Relaxed structures from a DFT study of one Ti atom on free-standing monolayer 1H-MoS2 with Re in place of one Mo

They can include metastable forms and reference structures, such as a clean host or a free molecule. Learned potentials proposed many of the starting structures, and made any amorphous part.

A slab (Mo26ReS54Ti, net moment 3 μB), relaxed in r2SCAN+rVV10:
82
Lattice="14.2758 8.2421 0 -14.2758 8.2421 0 0 0 17" pbc="T T F"
S -7.94 4.583 6.242
S -4.763 4.579 6.241
S -1.587 4.57 6.249
S 1.585 4.57 6.249
S 4.76 4.58 6.241
S 7.937 4.584 6.242
S -9.526 7.331 6.249
S -6.348 7.327 6.236
S -3.174 7.324 6.236
S -0.001 7.317 6.242
S 3.171 7.324 6.236
S 6.346 7.327 6.236
S 9.524 7.331 6.249
S -7.93 10.076 6.241
S -4.758 10.075 6.236
S -1.586 10.071 6.241
S 1.584 10.071 6.241
S 4.756 10.075 6.236
S 7.928 10.076 6.241
S -3.166 12.826 6.249
S 3.163 12.826 6.249
S -3.183 1.837 6.252
S -0.001 1.801 6.317
S 3.18 1.837 6.252
S -12.717 7.342 6.317
S 12.715 7.342 6.317
S -0.001 12.811 6.252
Re -0.001 0 7.832
Mo -4.769 2.753 7.806
Mo -1.626 2.757 7.817
Mo 1.624 2.757 7.817
Mo 4.767 2.753 7.806
Mo -9.521 5.496 7.807
Mo -6.349 5.498 7.794
Mo -3.175 5.499 7.797
Mo -0.001 5.492 7.807
Mo 3.173 5.499 7.797
Mo 6.347 5.498 7.794
Mo 9.518 5.496 7.807
Mo -7.928 8.242 7.797
Mo -4.76 8.242 7.791
Mo -1.589 8.238 7.794
Mo 1.586 8.238 7.794
Mo 4.757 8.242 7.791
Mo 7.926 8.242 7.797
Mo -11.077 8.271 7.817
Mo 11.075 8.271 7.817
Mo -6.342 10.99 7.794
Mo -3.176 10.986 7.797
Mo -0.001 10.978 7.806
Mo 3.174 10.986 7.797
Mo 6.339 10.99 7.794
Mo -1.576 13.699 7.817
Mo 1.574 13.699 7.817
S -3.203 1.849 9.381
S 3.201 1.849 9.381
S -7.931 4.578 9.353
S -4.767 4.59 9.354
S -1.598 4.595 9.364
S 1.595 4.596 9.364
S 4.765 4.59 9.354
S 7.928 4.578 9.353
S -9.499 7.327 9.364
S -6.342 7.328 9.35
S -3.177 7.329 9.35
S -0.001 7.328 9.352
S 3.174 7.329 9.35
S 6.34 7.328 9.351
S 9.497 7.327 9.364
S -7.919 10.075 9.354
S -4.761 10.07 9.35
S -1.593 10.062 9.354
S 1.591 10.062 9.354
S 4.758 10.07 9.35
S 7.917 10.075 9.354
S -3.183 12.804 9.364
S -0.001 12.787 9.381
S 3.18 12.804 9.364
S -0.001 1.91 9.466
S -12.623 7.287 9.466
S 12.621 7.287 9.465
Ti -0.001 0.001 10.764

A slab (Mo26ReS54Ti, net moment 3 μB), relaxed in r2SCAN+rVV10:
82
Lattice="14.2758 8.2421 0 -14.2758 8.2421 0 0 0 17" pbc="T T F"
S -0.003 1.827 6.247
S 3.172 1.831 6.239
S -4.764 4.582 6.234
S -1.59 4.575 6.239
S 1.585 4.577 6.235
S 4.763 4.578 6.236
S -9.531 7.329 6.243
S -6.354 7.329 6.237
S -3.177 7.327 6.241
S -0.002 7.324 6.241
S 3.177 7.322 6.235
S 6.353 7.327 6.243
S -7.927 10.077 6.241
S -4.756 10.077 6.249
S 1.585 10.069 6.245
S 4.753 10.074 6.241
S 7.929 10.073 6.24
S 11.1 10.072 6.246
S 6.337 12.821 6.237
S 7.94 4.583 6.251
S 9.523 7.329 6.253
S -1.592 10.064 6.251
S -3.16 12.828 6.298
S -0.007 12.815 6.292
S 3.16 12.823 6.251
S -1.554 15.577 6.311
S 1.568 15.57 6.265
Re 0.036 0.044 7.803
Mo 4.759 2.749 7.795
Mo -4.765 2.757 7.795
Mo -1.588 2.75 7.803
Mo 1.585 2.751 7.795
Mo -9.52 5.495 7.798
Mo -6.352 5.496 7.792
Mo -3.178 5.492 7.793
Mo -0.001 5.491 7.793
Mo 3.174 5.49 7.791
Mo 6.343 5.492 7.798
Mo 9.499 5.517 7.82
Mo -11.111 8.248 7.805
Mo -7.939 8.244 7.795
Mo -4.769 8.238 7.796
Mo -1.589 8.233 7.804
Mo 1.593 8.233 7.795
Mo 4.759 8.24 7.795
Mo 7.934 8.247 7.806
Mo 11.081 8.253 7.812
Mo -0.007 10.949 7.809
Mo -6.346 10.989 7.806
Mo -3.167 10.959 7.816
Mo 3.173 10.987 7.804
Mo 6.341 10.99 7.794
Mo -1.579 13.736 7.831
Mo 1.598 13.745 7.823
S 1.587 4.581 9.349
S 3.177 7.318 9.35
S 0.006 1.843 9.355
S 3.175 1.841 9.356
S -3.187 1.852 9.359
S -7.932 4.579 9.35
S -4.766 4.586 9.35
S -1.59 4.584 9.351
S 4.756 4.578 9.352
S 7.914 4.578 9.364
S -12.702 7.35 9.362
S -9.522 7.329 9.354
S -6.356 7.324 9.35
S -3.182 7.317 9.353
S 0.004 7.316 9.352
S 6.342 7.327 9.354
S 9.507 7.341 9.381
S -1.587 10.044 9.376
S -7.936 10.073 9.354
S -4.771 10.056 9.362
S 1.596 10.05 9.36
S 4.761 10.069 9.353
S 7.926 10.084 9.354
S 3.189 12.818 9.363
S 12.703 7.422 9.481
S -3.237 12.778 9.48
S 0.072 12.771 9.469
Ti -1.572 13.751 10.766

A slab (Mo26ReS54Ti, net moment 3 μB), relaxed in r2SCAN+rVV10:
82
Lattice="14.2758 8.2421 0 -14.2758 8.2421 0 0 0 17" pbc="T T F"
S -0.018 1.78 5.82
S -1.595 4.619 5.808
S -12.663 7.313 5.823
S 11.044 10.047 5.823
S -1.63 15.541 5.834
S 3.144 1.831 5.863
S 1.568 4.543 5.859
S -4.783 4.566 5.879
S 4.738 4.567 5.89
S 7.91 4.568 5.898
S -9.523 7.321 5.879
S -6.359 7.32 5.892
S -3.193 7.327 5.879
S -0.011 7.33 5.872
S 3.154 7.308 5.89
S 6.322 7.317 5.897
S 9.487 7.312 5.879
S -7.952 10.068 5.892
S -4.777 10.068 5.898
S -1.607 10.069 5.887
S 1.571 10.068 5.887
S 4.739 10.063 5.897
S 7.91 10.073 5.893
S -3.185 12.811 5.892
S -0.026 12.808 5.872
S 3.162 12.81 5.878
S 6.328 12.81 5.891
Mo -1.606 2.758 7.296
Re -0.013 16.429 7.305
Mo 1.508 2.705 7.403
Mo 4.724 2.737 7.439
Mo -6.36 5.486 7.445
Mo -3.179 5.479 7.414
Mo -0.017 5.478 7.408
Mo 3.139 5.465 7.436
Mo 9.504 5.489 7.446
Mo -11.126 8.244 7.417
Mo -7.95 8.236 7.445
Mo -4.771 8.232 7.448
Mo -1.601 8.233 7.435
Mo 1.568 8.232 7.439
Mo 7.917 8.237 7.446
Mo 11.091 8.239 7.401
Mo -0.017 10.984 7.44
Mo 3.151 10.988 7.446
Mo 9.511 10.987 7.437
Mo -1.591 13.738 7.435
Mo 1.566 13.744 7.41
Mo 4.74 13.733 7.439
Mo 6.322 5.484 7.452
Mo 4.734 8.229 7.452
Mo -6.366 10.981 7.454
Mo -3.186 10.984 7.451
Mo 6.326 10.982 7.453
S -1.562 4.512 8.943
S -12.753 7.385 8.933
S -3.107 1.827 8.983
S 3.089 1.823 8.978
S 1.521 4.51 8.975
S -4.758 4.576 8.988
S 4.722 4.561 9.001
S 7.914 4.573 9.007
S -9.55 7.328 8.988
S -6.361 7.318 9.002
S -3.176 7.298 8.99
S -0.016 7.3 8.982
S 3.14 7.298 8.999
S 6.326 7.319 9.006
S 9.521 7.33 8.985
S 12.723 7.395 8.969
S -7.967 10.065 9.004
S -4.775 10.063 9.007
S -1.598 10.061 9
S 1.566 10.065 8.998
S 4.733 10.066 9.006
S 7.925 10.071 9
S -3.176 12.824 8.998
S -0.004 12.823 8.985
S 3.139 12.836 8.99
S 6.324 12.819 9.003
Ti -0.642 1.461 9.486
S 0.443 2.01 11.192

A slab (Mo26ReS54Ti, net moment 1 μB), relaxed in r2SCAN+rVV10:
82
Lattice="14.2758 8.2421 0 -14.2758 8.2421 0 0 0 17" pbc="T T F"
S 0.001 1.862 5.823
S 12.644 7.303 5.834
S -0.053 12.784 5.824
S 3.202 12.794 5.808
S 1.532 15.58 5.82
S -4.772 4.57 5.887
S -1.602 4.576 5.878
S 1.578 4.577 5.88
S 4.743 4.565 5.892
S 7.911 4.567 5.898
S -9.558 7.329 5.86
S -6.37 7.32 5.89
S -3.192 7.316 5.897
S -0.018 7.319 5.891
S 3.159 7.318 5.892
S 6.33 7.314 5.898
S 9.502 7.322 5.891
S -11.119 10.05 5.864
S -7.952 10.062 5.89
S -4.778 10.06 5.897
S -1.598 10.057 5.893
S 1.562 10.06 5.879
S 4.748 10.057 5.879
S 7.916 10.059 5.887
S 11.079 10.059 5.872
S -3.2 12.803 5.879
S 6.342 12.811 5.872
Re 14.221 8.26 7.305
Mo 1.585 13.715 7.297
Mo -1.591 2.727 7.41
Mo 1.576 2.727 7.417
Mo -6.363 5.485 7.44
Mo -3.185 5.478 7.446
Mo -0.013 5.481 7.439
Mo 3.157 5.482 7.445
Mo 9.505 5.487 7.446
Mo -11.18 8.196 7.404
Mo -7.974 8.229 7.437
Mo 1.57 8.235 7.445
Mo 4.743 8.237 7.448
Mo 11.102 8.238 7.434
Mo -9.544 10.965 7.439
Mo -3.184 10.98 7.446
Mo -0.006 10.987 7.437
Mo 3.155 10.992 7.414
Mo 6.329 10.983 7.435
Mo 9.504 10.978 7.44
Mo -1.595 13.729 7.401
Mo 4.735 13.732 7.408
Mo 6.326 5.482 7.454
Mo -4.783 8.229 7.452
Mo -1.602 8.23 7.453
Mo 7.918 8.234 7.451
Mo -6.366 10.976 7.452
S 0.018 1.749 8.933
S 3.126 12.877 8.943
S -1.591 4.544 8.99
S -4.776 4.567 8.998
S 1.571 4.551 8.988
S 4.733 4.553 9.004
S -9.61 7.305 8.976
S -6.386 7.314 8.999
S -3.192 7.309 9.006
S -0.012 7.311 9.003
S 3.156 7.317 9.002
S 6.327 7.319 9.007
S 9.517 7.322 8.998
S -11.153 10.006 8.978
S -7.965 10.052 9.001
S -4.775 10.063 9.006
S -1.592 10.071 9
S 1.583 10.077 8.988
S 4.732 10.085 8.991
S 7.913 10.071 9
S 11.103 10.07 8.985
S -6.359 12.81 9.007
S -3.168 12.823 8.985
S 6.313 12.821 8.982
S 0.028 12.881 8.983
S -1.511 15.564 8.969
Ti 0.944 15.199 9.485
S -12.315 7.625 11.192

A slab (Mo26ReS54Ti, net moment 3 μB), relaxed in r2SCAN+rVV10:
82
Lattice="14.2758 8.2421 0 -14.2758 8.2421 0 0 0 17" pbc="T T F"
S -7.92 4.581 6.5
S -4.752 4.566 6.528
S 4.749 4.566 6.527
S 7.917 4.58 6.499
S -12.601 7.328 6.524
S -9.516 7.347 6.528
S -6.354 7.323 6.5
S -3.172 7.313 6.494
S -0.001 7.3 6.507
S 3.17 7.314 6.494
S 6.351 7.323 6.5
S 9.513 7.347 6.528
S 12.597 7.327 6.522
S -7.96 10.08 6.523
S -4.782 10.065 6.479
S -1.588 10.071 6.474
S 1.586 10.071 6.475
S 4.779 10.066 6.48
S 7.958 10.081 6.524
S -3.207 12.808 6.475
S -0.001 12.832 6.491
S 3.204 12.809 6.476
S -3.13 1.855 6.621
S 3.128 1.855 6.621
S -1.572 4.519 6.6
S 1.57 4.52 6.599
S -0.001 1.677 6.853
Mo -4.763 8.243 8.044
Mo -1.588 8.249 8.043
Mo 1.586 8.25 8.043
Mo 4.76 8.244 8.044
Mo -3.189 10.974 8.029
Mo -0.001 10.989 8.03
Mo 3.187 10.975 8.029
Mo -1.65 13.717 8.044
Mo 1.648 13.718 8.045
Re -0.003 16.104 8.043
Mo -4.767 2.76 8.118
Mo 4.766 2.76 8.117
Mo -9.503 5.486 8.06
Mo -6.344 5.497 8.065
Mo -3.184 5.513 8.084
Mo -0.001 5.516 8.121
Mo 3.182 5.513 8.084
Mo 6.342 5.497 8.065
Mo 9.501 5.485 8.059
Mo -7.92 8.242 8.075
Mo 7.918 8.243 8.075
Mo -11.047 8.255 8.134
Mo 11.045 8.254 8.134
Mo -6.35 10.988 8.055
Mo 6.348 10.989 8.055
Mo -1.607 2.777 8.247
Mo 1.607 2.778 8.247
S -4.776 4.608 9.647
S 4.774 4.609 9.646
S -6.329 7.329 9.618
S 6.327 7.329 9.618
S 9.456 7.298 9.65
S -3.178 7.362 9.611
S -0.001 7.378 9.625
S 3.176 7.363 9.611
S -7.903 10.074 9.638
S -4.761 10.068 9.599
S -1.588 10.085 9.586
S 1.586 10.085 9.586
S 4.758 10.068 9.6
S 7.901 10.074 9.639
S -6.351 12.814 9.616
S -3.203 12.776 9.602
S -0.002 12.809 9.585
S 3.2 12.777 9.603
S 6.348 12.814 9.617
S -1.633 4.695 9.693
S 1.632 4.696 9.693
S -9.459 7.298 9.65
S -11.047 10.086 9.723
S 11.045 10.085 9.723
S -1.737 15.465 9.734
S 1.733 15.467 9.735
S 0.001 2.404 10.166
Ti -0.003 0.235 10.526

A slab (Mo26ReS54Ti, net moment 3 μB), relaxed in r2SCAN+rVV10:
82
Lattice="14.2758 8.2421 0 -14.2758 8.2421 0 0 0 17" pbc="T T F"
S 0.004 2.116 6.822
S -3.452 12.705 6.839
S 3.443 12.72 6.825
S -3.156 1.873 6.941
S 3.168 1.89 6.943
S -7.81 4.567 6.927
S -4.711 4.603 6.935
S 4.718 4.617 6.935
S 7.817 4.569 6.928
S -1.59 4.692 6.931
S 1.599 4.703 6.928
S -9.485 7.336 6.947
S -6.345 7.323 6.933
S 6.348 7.334 6.933
S 9.496 7.332 6.946
S -3.18 7.376 6.932
S 0.001 7.403 6.94
S 3.178 7.393 6.934
S -4.843 10.036 6.931
S -7.969 10.078 6.938
S -1.619 10.108 6.945
S 1.595 10.132 6.947
S 4.829 10.051 6.938
S 7.97 10.076 6.939
S -12.658 7.36 6.961
S -0.137 12.875 6.967
S -1.629 15.524 6.973
Ti 0.042 0.583 8.495
Mo -4.728 2.773 8.497
Mo 4.737 2.787 8.497
Mo -1.61 2.884 8.496
Mo 1.618 2.901 8.496
Mo -9.362 5.463 8.5
Mo -6.281 5.5 8.498
Mo 6.289 5.511 8.497
Mo 9.381 5.458 8.497
Mo -3.162 5.566 8.497
Mo 0.004 5.584 8.496
Mo 3.166 5.58 8.497
Mo -7.921 8.245 8.498
Mo -4.788 8.238 8.497
Mo 4.788 8.25 8.498
Mo 7.928 8.244 8.497
Mo -11.051 8.309 8.497
Mo -1.604 8.291 8.496
Mo 1.597 8.309 8.497
Mo 11.067 8.296 8.496
Mo -6.408 10.985 8.497
Mo -3.29 10.952 8.496
Mo -0.015 11 8.496
Mo 3.265 10.97 8.5
Mo 6.408 10.989 8.499
Mo -2.066 13.513 8.495
Mo 2.145 13.556 8.503
Re 0.036 14.699 8.493
S 9.498 7.332 10.047
S -12.66 7.361 10.031
S -1.619 10.109 10.046
S 1.593 10.131 10.048
S -0.126 12.876 10.021
S -1.628 15.523 10.016
S -3.155 1.873 10.051
S 3.167 1.891 10.051
S -7.809 4.567 10.071
S -4.71 4.603 10.06
S 4.718 4.617 10.06
S 7.818 4.569 10.066
S -1.59 4.691 10.062
S 1.598 4.703 10.066
S -9.485 7.338 10.05
S -6.344 7.324 10.062
S 6.348 7.334 10.062
S -3.179 7.376 10.062
S 0 7.403 10.053
S 3.178 7.393 10.061
S -4.842 10.036 10.063
S 4.83 10.05 10.06
S -7.969 10.079 10.057
S 7.971 10.075 10.056
S 0.004 2.115 10.169
S -3.45 12.705 10.153
S 3.446 12.718 10.178

A slab (Mo26ReS54Ti, net moment 3 μB), relaxed in r2SCAN+rVV10:
82
Lattice="14.2758 8.2421 0 -14.2758 8.2421 0 0 0 17" pbc="T T F"
S 12.446 7.245 6.424
S -3.213 1.89 6.502
S 0.028 1.93 6.545
S -4.742 4.633 6.539
S 6.247 7.281 6.536
S 9.362 7.291 6.472
S 7.884 10.086 6.513
S 4.693 4.514 6.629
S -7.925 4.6 6.617
S -1.572 4.652 6.563
S -6.318 7.348 6.585
S 3.109 7.313 6.626
S -3.123 7.389 6.59
S 0.012 7.363 6.643
S -7.965 10.06 6.636
S -4.739 10.095 6.599
S 4.734 10.061 6.6
S -6.407 12.782 6.553
S -3.189 12.801 6.585
S 1.582 4.547 6.66
S 1.563 10.135 6.717
S -1.503 10.157 6.68
S 3.226 12.846 6.745
S -9.556 7.318 6.776
S -11.124 9.936 6.792
S 0.133 12.951 6.873
S 1.433 15.585 7.338
Mo 10.911 8.236 8.015
Re 13.657 8.447 7.977
Mo -4.788 2.772 8.058
Mo -1.61 2.831 8.104
Mo -6.294 5.504 8.133
Mo -3.156 5.534 8.123
Mo 6.303 5.471 8.126
Mo 9.44 5.487 8.092
Mo 4.734 8.209 8.14
Mo 7.84 8.23 8.057
Mo -4.724 8.26 8.143
Mo -6.352 10.99 8.149
Mo 6.363 10.969 8.127
Mo 1.586 2.744 8.247
Mo -0.013 5.511 8.182
Mo 3.147 5.485 8.196
Mo -7.848 8.236 8.196
Mo -1.569 8.283 8.195
Mo 1.577 8.257 8.221
Mo 3.239 10.944 8.242
Mo -9.522 10.969 8.24
Mo -3.171 11.014 8.178
Mo -1.742 13.818 8.192
Mo -9.412 5.444 8.288
Mo 0.019 11.056 8.311
Mo -10.942 8.203 8.521
Mo 1.878 13.576 8.557
S 9.375 7.335 9.615
S 7.947 10.047 9.634
S 11.032 10.101 9.595
S -0.074 1.808 9.708
S -7.78 4.513 9.739
S -4.724 4.568 9.659
S -1.619 4.599 9.708
S 4.76 4.595 9.743
S 7.897 4.586 9.681
S -6.245 7.314 9.715
S -3.162 7.34 9.711
S 3.174 7.319 9.743
S 6.322 7.304 9.668
S 12.327 7.378 9.727
S 4.845 9.99 9.724
S -4.759 10.083 9.709
S -3.287 12.845 9.714
Ti 0.407 15.341 9.676
S 1.557 4.596 9.764
S -0.013 7.332 9.757
S -7.88 10.08 9.75
S -1.609 10.104 9.78
S 1.613 10.066 9.808
S 3.187 1.9 9.881
S -9.213 7.28 9.864
S 3.466 12.598 9.948
S -0.084 12.978 9.917
S -11.86 7.056 10.576

A slab (Mo26ReS54Ti, net moment 3 μB), relaxed in r2SCAN+rVV10:
82
Lattice="14.2758 8.2421 0 -14.2758 8.2421 0 0 0 17" pbc="T T F"
S -7.8 4.521 6.933
S 4.708 4.542 6.943
S -4.678 4.558 6.945
S 1.584 4.642 6.945
S -1.548 4.862 6.854
S 9.303 7.177 6.859
S 12.504 7.245 6.942
S -6.306 7.289 6.935
S 3.168 7.348 6.937
S 6.29 7.269 6.935
S -3.159 7.415 6.939
S 0.038 7.464 6.934
S -11.123 10.028 6.945
S -7.967 10.016 6.94
S -4.802 10.045 6.936
S 4.855 10.015 6.936
S 8.01 10.035 6.946
S 1.631 10.143 6.947
S -1.567 10.151 6.948
S -6.453 12.729 6.93
S -3.325 12.732 6.879
S 3.426 12.687 6.858
S 1.817 15.408 6.872
S -3.026 1.768 7.004
S -0.018 1.996 6.956
S -9.432 7.263 6.951
S 0.048 12.951 7.026
Re -1.317 0.785 8.5
Mo -4.686 2.727 8.5
Mo 1.629 2.801 8.5
Mo -1.501 3.228 8.5
Mo 6.284 5.437 8.5
Mo -6.255 5.462 8.5
Mo 3.158 5.522 8.5
Mo -3.137 5.594 8.5
Mo 0.017 5.659 8.5
Mo 10.731 7.98 8.5
Mo -11.014 8.195 8.5
Mo -7.887 8.188 8.5
Mo -4.763 8.247 8.5
Mo 4.764 8.209 8.5
Mo 7.87 8.176 8.5
Mo -1.565 8.332 8.5
Mo 1.621 8.32 8.5
Mo -9.548 10.945 8.5
Mo -6.401 10.929 8.5
Mo 3.308 10.946 8.5
Mo 6.44 10.938 8.5
Mo -3.235 10.972 8.5
Mo 0.034 11.063 8.5
Mo 1.998 13.55 8.5
Mo -4.898 13.637 8.5
Mo -1.854 13.594 8.5
Mo 4.908 13.645 8.5
Ti 0.177 15.177 8.499
S -3.026 1.767 9.995
S -0.018 1.996 10.044
S -9.433 7.263 10.049
S 0.048 12.951 9.974
S -7.8 4.521 10.067
S 4.708 4.542 10.057
S -4.678 4.558 10.055
S 1.584 4.642 10.055
S -1.548 4.862 10.146
S 9.303 7.177 10.141
S 12.504 7.244 10.057
S -6.306 7.289 10.064
S 3.168 7.348 10.063
S 6.29 7.269 10.065
S -3.159 7.415 10.061
S 0.038 7.464 10.066
S -11.123 10.028 10.055
S -7.967 10.016 10.06
S -4.802 10.045 10.064
S 4.855 10.015 10.064
S 8.01 10.035 10.054
S 1.631 10.143 10.053
S -1.567 10.152 10.052
S -6.452 12.729 10.069
S -3.325 12.732 10.121
S 3.426 12.688 10.142
S 1.816 15.408 10.127

A slab (Mo26ReS54Ti, net moment 3 μB), relaxed in r2SCAN+rVV10:
82
Lattice="14.2758 8.2421 0 -14.2758 8.2421 0 0 0 17" pbc="T T F"
S -0.011 2.121 6.775
S -3.181 1.858 6.936
S -7.856 4.551 6.95
S -4.743 4.601 6.93
S -1.608 4.714 6.907
S 1.601 4.663 6.94
S -3.189 7.388 6.946
S 7.961 10.051 6.944
S -3.335 12.729 6.911
S 3.375 12.71 6.891
S 4.735 4.569 6.96
S 7.871 4.552 6.969
S -9.52 7.303 7.004
S -6.36 7.325 6.954
S 6.362 7.296 6.952
S 9.519 7.307 6.974
S 0.001 7.395 6.952
S 3.186 7.35 6.951
S -11.119 10.048 6.993
S 4.826 10.021 6.95
S -7.973 10.062 6.977
S -4.817 10.055 6.971
S -1.595 10.116 6.998
S 1.599 10.099 6.989
S -1.601 15.546 7.046
S -12.698 7.359 7.082
S 0.019 12.858 7.109
Re -0.149 0.561 8.421
Mo -4.744 2.771 8.491
Mo 1.557 2.836 8.491
Mo 4.72 2.751 8.534
Mo -1.607 2.907 8.462
Mo -6.306 5.49 8.506
Mo 3.176 5.531 8.51
Mo 6.311 5.477 8.522
Mo 9.437 5.452 8.543
Mo -3.182 5.559 8.491
Mo -0.008 5.567 8.492
Mo -7.932 8.225 8.531
Mo -4.79 8.239 8.518
Mo 4.796 8.214 8.512
Mo 7.94 8.223 8.513
Mo -1.602 8.275 8.521
Mo 1.606 8.263 8.519
Mo 11.076 8.276 8.525
Mo 3.28 10.927 8.531
Mo -6.396 10.972 8.534
Mo 6.402 10.959 8.509
Mo 4.866 13.668 8.539
Mo -11.068 8.236 8.588
Mo -3.26 10.957 8.553
Mo 0.008 10.968 8.573
Mo -1.961 13.531 8.601
Mo 2.019 13.498 8.603
Ti 0.048 14.736 8.712
S -3.166 1.897 10.044
S 3.129 1.846 10.09
S -0.04 2.066 10.109
S -7.825 4.537 10.083
S -4.728 4.594 10.058
S 4.724 4.584 10.084
S 7.851 4.556 10.097
S -1.606 4.686 10.051
S 1.58 4.652 10.055
S -9.463 7.292 10.099
S -6.345 7.307 10.08
S 3.189 7.341 10.075
S 6.36 7.305 10.077
S 9.508 7.332 10.077
S -3.189 7.356 10.072
S 0.001 7.365 10.068
S 12.648 7.385 10.125
S -4.832 10.029 10.099
S 4.848 10.007 10.081
S -7.974 10.06 10.089
S -1.61 10.069 10.099
S 1.627 10.06 10.092
S 7.976 10.061 10.063
S 0.006 12.784 10.146
S 3.431 12.648 10.216
S -3.39 12.71 10.225
S 1.783 15.392 10.219

A slab (Mo26ReS54Ti, net moment 3 μB), relaxed in r2SCAN+rVV10:
82
Lattice="14.2758 8.2421 0 -14.2758 8.2421 0 0 0 17" pbc="T T F"
S 3.432 12.648 6.786
S -3.388 12.709 6.775
S 1.783 15.393 6.784
S 3.131 1.845 6.911
S -0.039 2.066 6.89
S -7.824 4.536 6.917
S -4.726 4.593 6.942
S 4.726 4.583 6.916
S 7.852 4.556 6.903
S -1.605 4.686 6.949
S 1.582 4.652 6.945
S -9.462 7.291 6.902
S -6.344 7.306 6.92
S 3.191 7.341 6.925
S 6.362 7.304 6.923
S 9.509 7.331 6.923
S -3.187 7.356 6.928
S 0.003 7.365 6.933
S 12.65 7.383 6.875
S -4.83 10.029 6.901
S 4.849 10.006 6.919
S -7.972 10.059 6.911
S -1.608 10.069 6.901
S 1.628 10.06 6.909
S 7.978 10.061 6.937
S 0.008 12.785 6.856
S -3.165 1.896 6.955
Ti 0.049 14.736 8.29
Mo -11.066 8.235 8.413
Mo -3.258 10.956 8.448
Mo 0.01 10.968 8.428
Mo -1.96 13.532 8.4
Mo 2.02 13.498 8.4
Mo 4.722 2.75 8.466
Mo -4.743 2.77 8.508
Mo 1.558 2.835 8.509
Mo -1.605 2.906 8.538
Mo -6.305 5.489 8.494
Mo 3.177 5.53 8.49
Mo 6.313 5.476 8.478
Mo 9.439 5.452 8.457
Mo -3.181 5.558 8.509
Mo -0.006 5.566 8.508
Mo -7.93 8.224 8.47
Mo -4.789 8.238 8.482
Mo 4.797 8.213 8.488
Mo 7.942 8.222 8.487
Mo -1.6 8.274 8.479
Mo 1.608 8.262 8.482
Mo 11.078 8.276 8.475
Mo 3.281 10.926 8.47
Mo -6.394 10.971 8.466
Mo 6.404 10.958 8.491
Mo 4.868 13.667 8.462
Re -0.149 0.561 8.577
S -12.694 7.354 9.92
S 0.021 12.858 9.893
S 4.736 4.568 10.04
S 7.873 4.552 10.031
S -9.518 7.302 9.996
S -6.359 7.325 10.046
S 3.187 7.349 10.049
S 6.363 7.295 10.048
S 9.52 7.306 10.025
S 0.003 7.394 10.048
S -11.117 10.047 10.007
S -7.971 10.061 10.023
S -4.816 10.055 10.029
S -1.594 10.115 10.003
S 1.601 10.098 10.012
S -1.6 15.545 9.955
S -3.179 1.858 10.063
S -7.854 4.55 10.051
S -4.741 4.601 10.07
S -1.607 4.713 10.092
S 1.603 4.662 10.059
S -3.187 7.387 10.054
S 4.828 10.02 10.05
S 7.963 10.05 10.056
S -3.334 12.729 10.09
S 3.377 12.709 10.11
S -0.009 2.119 10.225

A slab (Mo26ReS54Ti, net moment 3 μB), relaxed in r2SCAN+rVV10:
82
Lattice="14.2758 8.2421 0 -14.2758 8.2421 0 0 0 17" pbc="T T F"
S -12.306 7.635 5.808
Ti 0.949 15.214 7.514
S -3.167 1.843 8.014
S -7.957 4.594 8.018
S -4.771 4.582 8.002
S -1.585 4.559 8.01
S 1.577 4.566 8.011
S 4.739 4.568 7.996
S 7.923 4.583 7.993
S -9.604 7.32 8.025
S -6.381 7.328 8.001
S -3.186 7.324 7.994
S -0.007 7.325 7.997
S 3.162 7.332 7.998
S 6.333 7.334 7.993
S 9.523 7.337 8.002
S -11.147 10.021 8.022
S -7.96 10.066 7.999
S -4.769 10.077 7.994
S -1.586 10.085 8
S 1.589 10.091 8.012
S 4.737 10.1 8.009
S 7.919 10.086 8
S -3.162 12.838 8.014
S 0.034 12.896 8.016
S -1.505 15.579 8.031
S 0.024 1.764 8.067
S 3.132 12.891 8.057
Mo 6.332 5.496 9.546
Mo -4.777 8.243 9.548
Mo -1.597 8.245 9.547
Mo 7.924 8.249 9.549
Mo -6.36 10.99 9.548
Mo -1.585 2.742 9.59
Mo 1.582 2.742 9.583
Mo 4.737 2.738 9.561
Mo -4.766 2.751 9.56
Mo -9.535 5.505 9.592
Mo -6.357 5.499 9.56
Mo -3.179 5.493 9.554
Mo -0.007 5.496 9.561
Mo 3.163 5.497 9.554
Mo 9.511 5.502 9.554
Mo -11.174 8.211 9.597
Mo -7.968 8.244 9.564
Mo 1.576 8.249 9.555
Mo 4.749 8.252 9.552
Mo 11.107 8.253 9.565
Mo -3.178 10.995 9.553
Mo 0 11.001 9.563
Mo 3.161 11.007 9.586
Mo 6.335 10.997 9.565
Mo -1.589 13.744 9.598
Re -0.049 0.032 9.694
Mo 1.591 13.73 9.703
S -7.928 4.583 11.128
S -4.766 4.585 11.113
S -1.596 4.591 11.122
S 1.584 4.592 11.12
S 4.749 4.579 11.108
S 7.917 4.582 11.102
S -9.552 7.344 11.141
S -6.364 7.335 11.11
S -3.186 7.331 11.103
S -0.012 7.333 11.109
S 3.165 7.332 11.108
S 6.336 7.328 11.102
S 9.507 7.336 11.108
S -11.113 10.065 11.136
S -7.946 10.077 11.11
S -4.772 10.074 11.103
S -1.592 10.072 11.107
S 1.568 10.075 11.121
S 4.754 10.071 11.121
S 7.922 10.074 11.113
S 11.085 10.074 11.127
S -3.194 12.818 11.121
S 0.007 1.876 11.177
S 12.649 7.318 11.166
S -0.047 12.799 11.176
S 3.208 12.809 11.192
S 1.538 15.594 11.179
